Relaxed structures from a DFT study of N on O's site in amorphous Ga2O3

They can include metastable forms and reference structures, such as a clean host or a free molecule. Learned potentials proposed many of the starting structures, and made any amorphous part.

A periodic cell (Ga72NO107, charge +1), relaxed in r2SCAN:
180
Lattice="12.9476 0 0 0 12.9476 0 0 0 12.9476" pbc="T T T"
Ga 2.154 1.09 0.089
O 12.032 5.935 0.206
O 2.578 7.025 0.233
O 10.489 0.4 0.326
Ga 2.008 8.762 0.268
Ga 12.193 10.157 0.405
O 6.037 11.619 0.366
O 4.318 9.641 0.519
Ga 9.195 4.797 0.581
Ga 6.382 5.925 0.596
O 0.405 0.925 0.706
Ga 6.289 9.732 0.811
Ga 7.025 2.511 0.909
O 10.486 3.565 0.945
O 8.238 9.673 0.917
O 0.319 3.615 0.992
O 3.769 3.879 1.045
O 7.446 4.437 1.1
Ga 3.306 11.09 1.121
O 5.558 1.419 1.415
Ga 10.098 1.809 1.444
Ga 3.571 5.746 1.351
O 9.464 6.372 1.491
O 6.788 7.532 1.46
Ga 11.26 6.886 1.6
O 10.569 8.627 1.582
O 1.973 9.932 1.748
O 2.641 1.576 1.833
Ga 8.604 8.029 1.839
Ga 5.663 12.602 1.898
O 8.388 1.93 2.2
Ga 4.236 2.553 2.245
O 12.032 10.79 2.155
Ga 0.272 1.888 2.28
Ga 0.506 4.792 2.383
O 5.143 5.957 2.523
O 3.942 12.122 2.538
O 2.203 5.509 2.611
O 6.021 9.745 2.661
O 11.388 1.559 2.757
O 12.32 6.192 2.95
Ga 5.479 7.908 2.905
O 3.624 8.005 3.001
Ga 10.661 9.821 3.044
O 5.825 3.276 3.135
O 6.976 12.287 3.144
O 0.906 0.411 3.356
Ga 0.048 11.741 3.444
Ga 2.792 0.467 3.495
Ga 7.843 0.898 3.6
O 0.416 3.316 3.552
O 8.347 8.508 3.645
Ga 2.458 9.415 3.598
O 9.28 10.927 3.637
Ga 6.194 4.948 3.685
Ga 7.433 10.386 3.738
O 3.851 1.963 3.989
Ga 2.668 6.677 3.951
O 7.821 5.628 4.176
O 1.393 7.971 4.173
O 11.403 8.593 4.171
O 1.438 10.829 4.243
Ga 10.76 1.97 4.442
O 10.144 3.664 4.39
Ga 12.743 7.21 4.524
O 9.409 0.709 4.637
O 5.849 7.625 4.701
O 11.646 11.898 4.691
O 6.958 1.702 5.023
Ga 5.318 2.615 4.976
Ga 7.746 7.352 4.997
O 3.566 9.827 5.179
Ga 0.219 3.61 5.324
Ga 9.142 4.823 5.271
Ga 9.788 11.754 5.277
O 2.787 0.05 5.403
O 5.633 4.487 5.442
O 0.612 5.509 5.397
O 3.225 5.845 5.431
O 6.609 10.2 5.413
O 9.628 6.71 5.69
O 12.038 1.586 5.845
Ga 10.595 8.334 5.832
Ga 5.121 9.05 5.907
Ga 2.388 11.205 5.864
O 9.897 9.961 6.192
O 8.091 12.283 6.167
O 1.781 3.183 6.26
O 12.191 7.526 6.306
Ga 12.206 12.663 6.293
Ga 8.197 1.148 6.36
Ga 4.796 5.788 6.412
Ga 2.653 1.549 6.502
O 4.435 2.114 6.612
O 11.891 4.056 6.601
Ga 2.104 5.042 6.731
O 7.491 7.444 6.842
O 0.708 11.739 6.823
O 8.48 4.717 7.024
O 4.748 7.531 7.048
Ga 6.794 11.281 6.986
O 9.543 2.177 7.053
Ga 12.271 5.854 7.099
O 10.589 12.278 7.115
Ga 11.276 2.575 7.443
Ga 9.066 6.429 7.696
O 5.558 9.883 7.694
O 2.985 10.997 7.697
O 7.19 1.919 7.763
Ga 5.479 1.409 7.946
N 3.746 5.013 7.925
Ga 9.892 10.722 7.903
O 5.571 12.509 7.862
O 1.854 0.945 8.126
O 0.882 5.61 8.071
Ga 7.513 8.797 8.102
O 10.887 6.019 8.248
Ga 8.477 3.282 8.254
O 9.408 8.277 8.268
O 8.045 10.576 8.268
Ga 1.632 12.026 8.436
Ga 4.514 11.214 8.736
O 12.113 1.725 8.863
O 3.513 6.128 8.878
Ga 4.732 7.536 8.888
O 10.196 3.531 9.152
O 4.446 2.114 9.339
Ga 3.541 3.727 9.31
O 6.517 7.833 9.36
O 10.904 10.176 9.366
Ga 0.901 1.735 9.563
O 1.691 3.41 9.571
O 8.777 6.044 9.561
O 7.354 3.536 9.815
Ga 0.833 5.048 9.823
O 0.641 11.295 9.789
Ga 10.274 8.467 9.879
Ga 10.596 5.362 9.999
O 3.188 12.321 9.969
Ga 10.697 1.997 10.154
O 8.955 1.299 10.294
O 5.223 10.79 10.451
O 11.345 7.233 10.642
O 4.067 7.891 10.596
Ga 11.857 11.206 10.607
Ga 4.126 0.809 10.665
O 5.993 0.533 10.809
O 12.226 4.735 10.779
Ga 7.934 4.973 10.77
O 11.085 12.876 10.816
O 3.669 4.598 10.943
O 1.378 6.411 10.946
Ga 7.231 2.029 10.984
O 8.835 8.71 11.049
O 1.029 0.776 11.134
Ga 7.202 7.878 11.056
Ga 1.773 11.577 11.312
Ga 3.266 6.415 11.46
Ga 6.43 11.812 11.489
Ga 4.383 9.479 11.554
O 8.283 11.629 11.595
O 11.675 2.343 11.691
O 9.529 4.723 11.697
O 2.469 9.816 11.695
Ga 9.307 0.249 11.835
Ga 12.751 7.012 11.814
O 7.178 6.237 11.852
O 3.449 1.919 11.954
O 6.26 9.091 12.008
O 10.848 10.246 12.085
Ga 12.24 0.575 12.243
O 6.136 3.143 12.176
Ga 4.371 3.562 12.288
Ga 9.052 10.071 12.279
O 0.054 11.475 12.267
O 8.029 1.508 12.611
Ga 11.941 3.959 12.634
O 4.724 5.906 12.802
O 2.805 12.291 12.768
O 0.145 8.541 12.931

A periodic cell (Ga72NO107, charge +1), relaxed in HSE06:
180
Lattice="12.9476 0 0 0 12.9476 0 0 0 12.9476" pbc="T T T"
Ga 2.166 1.092 0.098
O 12.018 5.947 0.206
O 2.628 7.039 0.23
O 10.496 0.419 0.315
Ga 2.013 8.76 0.264
Ga 12.209 10.162 0.397
O 6.051 11.63 0.364
O 4.33 9.666 0.511
Ga 9.193 4.797 0.575
Ga 6.395 5.92 0.572
O 0.41 0.963 0.683
Ga 6.293 9.749 0.803
Ga 7.029 2.503 0.897
O 10.476 3.562 0.928
O 8.235 9.65 0.901
O 0.301 3.631 1.004
O 3.757 3.865 1.058
O 7.445 4.428 1.074
Ga 3.303 11.091 1.117
O 5.576 1.42 1.439
Ga 10.094 1.811 1.438
Ga 3.58 5.73 1.356
O 9.455 6.361 1.498
O 6.783 7.501 1.471
Ga 11.246 6.873 1.611
O 10.552 8.608 1.6
O 1.986 9.922 1.746
O 2.655 1.565 1.836
Ga 8.593 8.019 1.844
Ga 5.667 12.599 1.902
O 8.387 1.918 2.194
O 12.035 10.773 2.15
Ga 0.26 1.887 2.277
Ga 4.245 2.545 2.253
Ga 0.508 4.793 2.395
O 3.945 12.121 2.528
O 2.197 5.528 2.606
O 5.108 5.966 2.555
O 6.038 9.735 2.649
O 11.381 1.576 2.755
Ga 5.479 7.91 2.907
O 12.319 6.19 2.954
O 3.628 8.022 3.019
Ga 10.662 9.812 3.041
O 6.98 12.284 3.143
O 5.811 3.289 3.153
O 0.905 0.393 3.32
Ga 0.048 11.729 3.439
Ga 2.79 0.464 3.488
Ga 7.845 0.894 3.6
O 0.42 3.311 3.555
O 8.339 8.501 3.646
Ga 2.455 9.414 3.606
O 9.279 10.909 3.645
Ga 6.163 4.959 3.706
Ga 7.431 10.381 3.741
Ga 2.683 6.681 3.949
O 3.862 1.944 3.988
O 7.796 5.625 4.192
O 1.399 7.964 4.175
O 11.409 8.592 4.17
O 1.437 10.826 4.242
Ga 10.754 1.964 4.441
O 10.135 3.654 4.424
Ga 12.748 7.213 4.521
O 9.408 0.703 4.636
O 5.85 7.643 4.702
O 11.645 11.888 4.681
O 6.962 1.698 5.019
Ga 5.319 2.608 4.977
Ga 7.737 7.353 4.998
O 3.558 9.83 5.191
Ga 0.238 3.618 5.324
Ga 9.126 4.826 5.272
Ga 9.784 11.746 5.28
O 2.758 0.055 5.395
O 0.612 5.505 5.408
O 3.212 5.859 5.444
O 6.6 10.21 5.412
O 5.61 4.486 5.458
O 9.623 6.707 5.684
O 12.026 1.562 5.842
Ga 10.596 8.324 5.821
Ga 5.116 9.056 5.912
Ga 2.384 11.208 5.866
O 9.908 9.949 6.192
O 8.093 12.286 6.172
O 1.794 3.187 6.259
O 12.184 7.51 6.295
Ga 12.203 12.642 6.283
Ga 8.194 1.15 6.361
Ga 4.775 5.781 6.43
Ga 2.652 1.545 6.503
O 4.437 2.088 6.606
O 11.918 4.037 6.609
Ga 2.099 5.048 6.742
O 7.507 7.45 6.841
O 0.708 11.734 6.825
O 8.48 4.718 7.025
Ga 6.796 11.28 6.985
O 9.541 2.167 7.071
Ga 12.274 5.845 7.098
O 4.765 7.526 7.055
O 10.593 12.256 7.105
Ga 11.28 2.552 7.419
Ga 9.071 6.429 7.691
O 5.553 9.892 7.691
O 2.991 11.019 7.698
O 7.186 1.93 7.756
Ga 5.482 1.409 7.946
N 3.733 5.03 7.947
Ga 9.897 10.706 7.9
O 5.584 12.511 7.871
O 1.841 0.943 8.121
O 0.879 5.615 8.079
Ga 7.525 8.792 8.102
O 10.887 6.012 8.237
Ga 8.478 3.286 8.256
O 9.414 8.278 8.272
O 8.05 10.567 8.252
Ga 1.63 12.025 8.437
Ga 4.52 11.223 8.738
O 12.1 1.741 8.864
O 3.527 6.13 8.881
Ga 4.74 7.54 8.892
O 10.181 3.547 9.162
O 4.438 2.116 9.329
Ga 3.53 3.725 9.315
O 6.52 7.848 9.361
O 10.905 10.18 9.37
Ga 0.889 1.738 9.554
O 1.681 3.412 9.567
O 8.784 6.051 9.553
O 7.361 3.537 9.824
Ga 0.831 5.052 9.83
O 0.647 11.292 9.789
Ga 10.276 8.472 9.88
Ga 10.598 5.367 9.991
O 3.196 12.329 9.975
Ga 10.69 2.023 10.15
O 8.963 1.305 10.299
O 5.226 10.795 10.456
O 11.352 7.24 10.628
O 4.071 7.89 10.598
Ga 11.863 11.211 10.609
Ga 4.127 0.82 10.664
O 5.993 0.539 10.807
O 12.224 4.749 10.783
Ga 7.945 4.982 10.758
O 11.091 12.874 10.819
O 3.651 4.596 10.945
Ga 7.232 2.031 10.986
O 1.374 6.407 10.962
O 8.838 8.718 11.046
O 1.019 0.777 11.116
Ga 7.207 7.889 11.053
Ga 1.776 11.58 11.309
Ga 3.267 6.414 11.455
Ga 6.435 11.824 11.488
Ga 4.387 9.482 11.554
O 8.287 11.634 11.604
O 11.675 2.358 11.679
O 9.526 4.746 11.696
O 2.478 9.82 11.701
Ga 9.318 0.252 11.829
O 7.171 6.242 11.83
Ga 12.741 7.014 11.813
O 3.446 1.923 11.954
O 6.255 9.082 12.012
O 10.854 10.246 12.092
Ga 12.249 0.597 12.223
O 6.121 3.121 12.178
Ga 4.368 3.577 12.297
Ga 9.059 10.074 12.279
O 0.06 11.476 12.261
O 8.034 1.511 12.604
Ga 11.937 3.966 12.636
O 4.733 5.845 12.803
O 2.793 12.292 12.771
O 0.154 8.543 12.924

A periodic cell (Ga72NO107, net moment 1 μB), relaxed in r2SCAN:
180
Lattice="12.9476 0 0 0 12.9476 0 0 0 12.9476" pbc="T T T"
O 0.211 8.577 0.003
Ga 2.129 1.087 0.056
O 12.144 5.999 0.271
O 2.65 7.05 0.271
Ga 2.076 8.791 0.29
O 10.479 0.417 0.353
Ga 12.304 10.2 0.443
O 6.002 11.585 0.397
Ga 9.138 4.822 0.47
Ga 6.426 5.933 0.526
O 4.268 9.625 0.505
O 0.394 0.881 0.732
Ga 6.995 2.538 0.931
Ga 6.233 9.703 0.854
O 0.158 3.595 0.952
O 10.372 3.585 1.038
O 8.185 9.643 0.973
O 3.704 3.87 1.055
O 7.423 4.442 1.089
Ga 3.314 11.111 1.132
O 5.55 1.399 1.401
Ga 3.572 5.72 1.39
O 9.418 6.386 1.436
Ga 10.035 1.832 1.453
O 6.746 7.456 1.546
Ga 11.212 6.891 1.592
O 10.512 8.627 1.643
O 2.665 1.531 1.801
O 1.954 9.98 1.751
Ga 8.561 8.002 1.904
Ga 5.648 12.596 1.917
Ga 0.172 1.93 2.246
O 8.33 1.907 2.223
Ga 4.224 2.535 2.22
O 12.048 10.792 2.193
Ga 0.402 4.816 2.298
O 2.108 5.541 2.56
O 3.936 12.117 2.567
O 5.003 5.977 2.665
O 5.978 9.705 2.7
O 11.324 1.544 2.771
O 12.222 6.186 2.976
Ga 5.419 7.89 3
O 3.569 8.056 3.018
O 5.825 3.279 3.087
Ga 10.67 9.823 3.072
O 6.959 12.248 3.154
O 0.87 0.468 3.365
Ga 2.756 0.492 3.485
O 0.344 3.35 3.506
Ga 0.04 11.789 3.465
Ga 7.813 0.864 3.608
Ga 2.413 9.431 3.632
Ga 6.165 4.944 3.681
O 8.272 8.493 3.704
O 9.269 10.902 3.674
Ga 7.404 10.358 3.775
Ga 2.6 6.688 3.91
O 3.835 1.984 3.973
O 1.316 7.986 4.143
O 7.771 5.656 4.22
O 11.374 8.606 4.231
O 1.441 10.873 4.257
Ga 10.711 1.995 4.448
O 10.145 3.708 4.426
Ga 12.693 7.18 4.543
O 9.385 0.712 4.639
O 11.639 11.925 4.716
O 5.77 7.621 4.828
O 6.92 1.683 5.01
Ga 5.295 2.614 4.969
Ga 7.686 7.367 5.084
Ga 0.131 3.603 5.284
Ga 9.113 4.85 5.296
O 3.521 9.791 5.259
Ga 9.783 11.761 5.294
O 2.779 0.071 5.394
O 5.595 4.471 5.421
O 0.581 5.501 5.355
O 3.186 5.94 5.418
O 6.58 10.186 5.443
O 9.573 6.744 5.747
O 12.02 1.644 5.83
Ga 10.575 8.352 5.891
Ga 2.394 11.231 5.885
Ga 5.066 9.02 6.045
O 1.713 3.159 6.17
O 8.076 12.286 6.153
Ga 8.183 1.154 6.342
O 12.155 7.499 6.34
O 9.922 9.998 6.261
Ga 12.206 12.732 6.3
Ga 4.739 5.749 6.428
Ga 2.627 1.575 6.493
O 4.42 2.101 6.608
O 11.895 4.097 6.646
Ga 2.022 5.032 6.635
O 0.704 11.794 6.833
O 7.47 7.506 6.938
O 9.542 2.19 7.005
O 8.458 4.727 7.044
Ga 6.781 11.296 6.989
O 10.59 12.35 7.127
Ga 12.242 5.871 7.201
O 4.682 7.409 7.277
Ga 11.258 2.624 7.488
O 7.184 1.927 7.73
N 3.642 4.724 7.662
O 5.567 9.91 7.711
O 2.996 11.051 7.713
Ga 9.042 6.439 7.755
O 5.579 12.527 7.899
Ga 5.473 1.432 7.956
Ga 9.933 10.816 7.951
O 1.889 0.981 8.143
O 0.922 5.685 8.07
Ga 8.492 3.262 8.246
Ga 7.621 8.89 8.157
O 10.838 6.005 8.331
O 9.463 8.298 8.329
O 8.085 10.671 8.293
Ga 1.644 12.081 8.438
O 12.138 1.698 8.848
Ga 4.527 11.217 8.771
Ga 5.138 7.218 9.049
O 10.223 3.47 9.116
Ga 3.657 3.85 9.307
O 4.507 2.188 9.371
O 5.569 5.479 9.39
O 10.938 10.248 9.414
O 1.742 3.445 9.504
O 6.686 8.106 9.517
Ga 0.926 1.804 9.568
O 8.674 5.979 9.57
O 7.475 3.446 9.838
Ga 0.864 5.054 9.823
O 0.69 11.328 9.795
Ga 10.35 8.53 9.925
O 3.241 12.348 9.992
Ga 10.694 1.934 10.136
Ga 10.507 5.306 10.066
Ga 7.149 5.187 10.24
O 8.956 1.226 10.305
O 4.096 7.767 10.516
O 5.26 10.752 10.484
Ga 4.156 0.865 10.677
O 12.265 4.758 10.714
O 11.414 7.301 10.654
Ga 11.926 11.24 10.664
O 11.126 12.889 10.844
O 6.009 0.533 10.855
O 1.404 6.469 10.925
Ga 7.25 2.043 11.018
O 3.488 4.649 10.972
O 1.023 0.866 11.158
Ga 7.382 7.902 11.186
O 8.97 8.759 11.178
Ga 1.858 11.521 11.297
Ga 3.247 6.445 11.522
Ga 4.423 9.382 11.505
Ga 6.426 11.813 11.53
O 2.52 9.748 11.627
O 11.6 2.365 11.687
O 8.281 11.629 11.698
O 9.974 4.779 11.794
O 7.33 6.186 11.849
Ga 12.789 7.046 11.825
Ga 9.307 0.257 11.874
O 3.44 1.952 11.957
O 6.227 8.955 12.102
Ga 12.24 0.67 12.244
O 6.081 3.152 12.158
O 10.897 10.34 12.195
Ga 4.328 3.621 12.285
O 0.156 11.455 12.257
Ga 9.12 10.117 12.423
O 8.052 1.575 12.638
Ga 11.72 4.049 12.56
O 4.751 5.817 12.813
O 2.83 12.289 12.753

A periodic cell (Ga72NO107, net moment 1 μB), relaxed in HSE06:
180
Lattice="12.9476 0 0 0 12.9476 0 0 0 12.9476" pbc="T T T"
O 0.216 8.577 0.006
Ga 2.136 1.083 0.063
O 10.483 0.437 0.344
O 12.129 6.012 0.263
O 2.681 7.057 0.269
Ga 2.074 8.785 0.292
Ga 12.308 10.2 0.438
O 6.02 11.602 0.392
Ga 9.143 4.822 0.469
Ga 6.439 5.928 0.503
O 4.287 9.651 0.499
O 0.395 0.915 0.715
Ga 6.241 9.726 0.843
Ga 7.003 2.528 0.908
O 0.141 3.613 0.968
O 10.366 3.58 1.023
O 8.186 9.622 0.955
O 3.708 3.864 1.063
O 7.425 4.43 1.054
Ga 3.311 11.109 1.131
O 5.571 1.411 1.435
Ga 3.579 5.713 1.395
O 9.415 6.377 1.442
Ga 10.032 1.835 1.452
Ga 11.206 6.883 1.598
O 6.745 7.423 1.558
O 10.502 8.611 1.656
O 2.683 1.524 1.797
O 1.971 9.967 1.753
Ga 8.552 7.993 1.907
Ga 5.652 12.599 1.917
Ga 0.158 1.933 2.245
O 8.327 1.898 2.213
Ga 4.231 2.536 2.233
O 12.05 10.778 2.191
Ga 0.412 4.814 2.32
O 2.113 5.551 2.563
O 3.941 12.12 2.554
O 4.967 5.989 2.704
O 6.001 9.7 2.685
O 11.316 1.561 2.773
O 12.231 6.187 2.975
Ga 5.424 7.898 2.996
O 3.578 8.071 3.034
O 5.8 3.304 3.124
Ga 10.671 9.813 3.071
O 6.964 12.249 3.149
O 0.872 0.451 3.329
Ga 2.755 0.493 3.476
O 0.347 3.341 3.514
Ga 0.039 11.777 3.462
Ga 7.81 0.867 3.605
Ga 2.41 9.425 3.644
Ga 6.126 4.966 3.724
O 8.273 8.49 3.703
O 9.272 10.888 3.682
Ga 7.406 10.358 3.777
Ga 2.634 6.687 3.913
O 3.837 1.97 3.975
O 7.747 5.658 4.24
O 1.335 7.969 4.154
O 11.387 8.604 4.229
O 1.432 10.863 4.26
O 10.13 3.702 4.448
Ga 10.7 1.994 4.45
Ga 12.706 7.177 4.541
O 9.378 0.711 4.635
O 11.638 11.929 4.707
O 5.777 7.646 4.823
O 6.916 1.679 5.006
Ga 5.291 2.613 4.973
Ga 7.681 7.374 5.085
Ga 0.135 3.592 5.291
Ga 9.1 4.858 5.294
O 3.515 9.799 5.266
Ga 9.782 11.757 5.295
O 2.752 0.072 5.385
O 0.574 5.487 5.363
O 3.181 5.939 5.437
O 6.577 10.197 5.439
O 5.576 4.474 5.459
O 9.574 6.743 5.743
O 12.009 1.638 5.826
Ga 10.584 8.346 5.88
Ga 2.387 11.234 5.886
Ga 5.064 9.03 6.043
O 1.715 3.152 6.173
O 8.079 12.288 6.156
Ga 8.174 1.153 6.34
O 12.155 7.485 6.33
O 9.941 9.991 6.26
Ga 12.203 12.726 6.29
Ga 2.624 1.567 6.493
Ga 4.72 5.742 6.47
O 4.416 2.078 6.603
Ga 2.009 5.028 6.635
O 11.905 4.083 6.652
O 0.7 11.8 6.835
O 7.49 7.514 6.935
O 9.532 2.181 7.014
O 8.464 4.728 7.044
Ga 6.784 11.293 6.989
O 10.593 12.338 7.115
Ga 12.242 5.863 7.196
O 4.692 7.415 7.276
Ga 11.245 2.619 7.482
O 7.175 1.933 7.723
N 3.614 4.721 7.689
Ga 9.055 6.438 7.748
O 5.559 9.923 7.702
O 2.995 11.068 7.712
Ga 9.943 10.809 7.945
O 5.587 12.526 7.906
Ga 5.47 1.427 7.953
O 1.875 0.979 8.145
O 0.915 5.679 8.073
Ga 8.484 3.263 8.241
Ga 7.649 8.883 8.157
O 10.842 5.998 8.325
O 9.478 8.296 8.333
O 8.095 10.662 8.275
Ga 1.639 12.079 8.439
O 12.123 1.707 8.847
Ga 4.529 11.219 8.767
Ga 5.147 7.242 9.048
O 10.211 3.471 9.111
Ga 3.614 3.817 9.32
O 4.489 2.173 9.362
O 5.589 5.509 9.363
O 10.937 10.26 9.417
O 1.719 3.444 9.53
O 6.693 8.132 9.514
Ga 0.909 1.8 9.565
O 8.684 5.979 9.559
O 7.473 3.45 9.838
Ga 0.852 5.065 9.826
O 0.693 11.326 9.797
Ga 10.362 8.538 9.925
O 3.242 12.344 9.999
Ga 10.688 1.947 10.135
Ga 10.502 5.295 10.057
Ga 7.153 5.199 10.214
O 8.962 1.23 10.307
O 4.103 7.766 10.523
O 5.259 10.756 10.487
O 11.442 7.326 10.637
Ga 4.154 0.859 10.676
O 12.256 4.772 10.714
Ga 11.93 11.247 10.668
O 6.007 0.533 10.848
O 1.409 6.457 10.939
O 11.13 12.893 10.851
Ga 7.249 2.041 11.011
O 3.513 4.645 10.969
O 1.012 0.868 11.149
Ga 7.385 7.915 11.18
O 8.976 8.761 11.171
Ga 1.858 11.511 11.298
Ga 3.255 6.44 11.521
Ga 4.427 9.384 11.51
Ga 6.432 11.818 11.522
O 2.527 9.745 11.639
O 11.6 2.384 11.675
O 8.286 11.63 11.7
O 9.975 4.795 11.794
O 7.32 6.196 11.825
Ga 12.787 7.053 11.824
Ga 9.314 0.257 11.87
O 3.436 1.945 11.954
O 6.227 8.951 12.106
Ga 12.245 0.697 12.23
O 6.07 3.124 12.159
O 10.899 10.343 12.2
Ga 4.327 3.613 12.293
O 0.16 11.446 12.253
Ga 9.124 10.115 12.417
O 8.05 1.565 12.624
Ga 11.717 4.064 12.561
O 4.757 5.793 12.825
O 2.816 12.283 12.757

A periodic cell (Ga72NO107, charge -1), relaxed in r2SCAN:
180
Lattice="12.9476 0 0 0 12.9476 0 0 0 12.9476" pbc="T T T"
Ga 2.138 1.076 0.065
O 12.144 5.992 0.291
O 2.64 7.046 0.264
Ga 2.058 8.782 0.272
O 10.487 0.424 0.351
Ga 12.287 10.184 0.433
O 6.006 11.596 0.389
Ga 9.141 4.83 0.471
O 4.28 9.623 0.495
Ga 6.43 5.929 0.551
O 0.397 0.88 0.728
Ga 6.236 9.71 0.835
Ga 7.003 2.533 0.917
O 0.162 3.59 0.952
O 10.376 3.584 1.034
O 8.188 9.652 0.961
O 3.719 3.875 1.06
O 7.433 4.429 1.089
Ga 3.318 11.095 1.13
O 5.557 1.411 1.417
Ga 3.578 5.728 1.384
O 9.426 6.388 1.448
Ga 10.047 1.833 1.462
O 6.757 7.466 1.546
Ga 11.217 6.899 1.606
O 10.523 8.637 1.627
O 1.956 9.964 1.741
O 2.662 1.541 1.806
Ga 8.567 8.012 1.893
Ga 5.65 12.601 1.916
Ga 0.185 1.937 2.244
O 8.334 1.896 2.209
Ga 4.229 2.547 2.235
O 12.048 10.798 2.18
Ga 0.408 4.827 2.284
O 2.109 5.553 2.551
O 3.936 12.117 2.558
O 5.013 5.983 2.654
O 5.988 9.725 2.681
O 11.339 1.55 2.776
O 12.229 6.188 2.986
Ga 5.426 7.905 2.975
O 3.576 8.053 3.01
O 5.808 3.3 3.117
Ga 10.669 9.833 3.064
O 6.962 12.258 3.153
O 0.87 0.467 3.357
Ga 2.757 0.492 3.49
O 0.349 3.366 3.506
Ga 0.045 11.785 3.458
Ga 7.825 0.871 3.61
Ga 2.425 9.426 3.628
Ga 6.123 4.965 3.738
O 8.307 8.508 3.693
O 9.271 10.919 3.661
Ga 7.408 10.365 3.768
Ga 2.618 6.679 3.923
O 3.835 1.977 3.978
O 1.334 7.986 4.147
O 7.757 5.655 4.222
O 11.389 8.61 4.206
O 1.453 10.874 4.242
O 10.059 3.664 4.397
Ga 10.729 1.992 4.461
O 9.399 0.704 4.636
Ga 12.712 7.183 4.554
O 11.647 11.899 4.713
O 5.809 7.661 4.776
O 6.933 1.692 5.008
Ga 5.295 2.616 4.983
Ga 7.692 7.371 5.063
Ga 0.186 3.668 5.28
Ga 9.097 4.844 5.296
O 3.535 9.795 5.253
Ga 9.783 11.76 5.296
O 2.758 0.075 5.396
O 0.59 5.537 5.389
O 3.194 5.89 5.398
O 6.584 10.207 5.434
O 5.591 4.462 5.47
O 9.582 6.728 5.718
O 12.013 1.602 5.847
Ga 10.56 8.342 5.848
Ga 2.405 11.229 5.88
Ga 5.088 9.005 6.036
O 1.708 3.172 6.206
O 9.897 9.979 6.232
O 8.082 12.3 6.156
Ga 8.182 1.167 6.347
O 12.137 7.514 6.337
Ga 12.208 12.697 6.306
Ga 2.629 1.591 6.501
Ga 4.673 5.689 6.519
O 4.434 2.045 6.591
O 11.838 4.092 6.569
Ga 2.058 5.056 6.754
O 0.711 11.763 6.835
O 7.506 7.523 6.915
O 9.552 2.175 7.028
Ga 6.788 11.311 6.987
O 8.46 4.733 7.053
O 10.594 12.299 7.129
Ga 12.192 5.862 7.17
O 4.78 7.447 7.218
Ga 11.283 2.61 7.463
O 7.186 1.949 7.733
O 5.596 9.929 7.709
O 3.015 11.052 7.71
N 3.566 5.006 7.843
Ga 9.019 6.463 7.758
Ga 9.919 10.754 7.942
O 5.595 12.541 7.916
Ga 5.474 1.452 7.97
O 1.887 0.97 8.142
O 0.804 5.65 8.092
Ga 7.539 8.892 8.166
Ga 8.514 3.271 8.25
O 10.807 6.023 8.318
O 9.424 8.325 8.343
O 8.076 10.666 8.295
Ga 1.656 12.073 8.435
O 12.146 1.696 8.843
Ga 4.544 11.223 8.77
Ga 5.054 7.097 9.014
O 10.252 3.487 9.11
Ga 3.698 3.944 9.284
O 4.51 2.223 9.374
O 10.948 10.227 9.409
O 1.741 3.436 9.531
O 5.6 5.42 9.497
O 6.622 8.04 9.497
Ga 0.94 1.804 9.569
O 8.678 5.998 9.588
Ga 0.87 5.039 9.829
O 0.699 11.318 9.789
O 7.534 3.44 9.862
Ga 10.325 8.521 9.926
O 3.247 12.352 9.992
Ga 10.703 1.946 10.124
Ga 10.511 5.329 10.068
O 8.975 1.22 10.298
Ga 7.193 5.17 10.297
O 4.075 7.743 10.503
O 5.261 10.746 10.483
Ga 4.151 0.888 10.651
O 11.369 7.286 10.676
Ga 11.93 11.228 10.653
O 6.007 0.535 10.837
O 12.267 4.789 10.75
O 11.136 12.879 10.844
O 1.392 6.475 10.918
Ga 7.254 2.03 11.01
O 3.453 4.629 11.021
O 1.032 0.845 11.154
Ga 7.353 7.879 11.152
O 8.932 8.765 11.157
Ga 1.859 11.523 11.296
Ga 3.232 6.429 11.516
Ga 4.423 9.355 11.487
Ga 6.42 11.819 11.52
O 2.522 9.745 11.622
O 11.616 2.362 11.675
O 8.278 11.634 11.685
O 9.967 4.768 11.791
Ga 12.773 7.013 11.816
Ga 9.32 0.254 11.867
O 7.373 6.189 11.894
O 3.456 1.929 11.977
O 6.225 8.946 12.089
Ga 12.251 0.664 12.235
O 6.086 3.147 12.154
O 10.885 10.332 12.181
Ga 4.328 3.607 12.286
O 0.151 11.438 12.251
Ga 9.105 10.114 12.4
O 8.046 1.552 12.628
Ga 11.719 4.044 12.556
O 4.765 5.842 12.823
O 2.821 12.275 12.763
O 0.196 8.565 12.936
